Relaxed crystal structures

ZrRuP (Pnma), relaxed in r2SCAN:
{"group": "Pnma", "cell": {"a": 6.452, "b": 3.88, "c": 7.315}, "sites": [["Zr", "4c", 0.0214, 0.25, 0.6821], ["Ru", "4c", 0.1506, 0.25, 0.0609], ["P", "4c", 0.2758, 0.25, 0.3796]]}

ThCoP (Pnma), relaxed in r2SCAN:
{"group": "Pnma", "cell": {"a": 6.965, "b": 3.854, "c": 8.14}, "sites": [["Th", "4c", -0.0077, 0.25, 0.702], ["Co", "4c", 0.118, 0.25, 0.0381], ["P", "4c", 0.2891, 0.25, 0.439]]}

HfCoP (Pnma), relaxed in PBEsol:
{"group": "Pnma", "cell": {"a": 6.207, "b": 3.634, "c": 7.022}, "sites": [["Hf", "4c", 0.0203, 0.25, 0.6825], ["Co", "4c", 0.1389, 0.25, 0.0618], ["P", "4c", 0.2733, 0.25, 0.3846]]}

ZrTcP (P-62m), relaxed in PBEsol:
{"group": "P-62m", "cell": {"a": 6.688, "c": 3.513}, "sites": [["Zr", "3f", 0.4082, 0, 0], ["Tc", "3g", 0.7552, 0, 0.5], ["P", "1a", 0, 0, 0], ["P", "2d", "1/3", "2/3", 0.5]]}
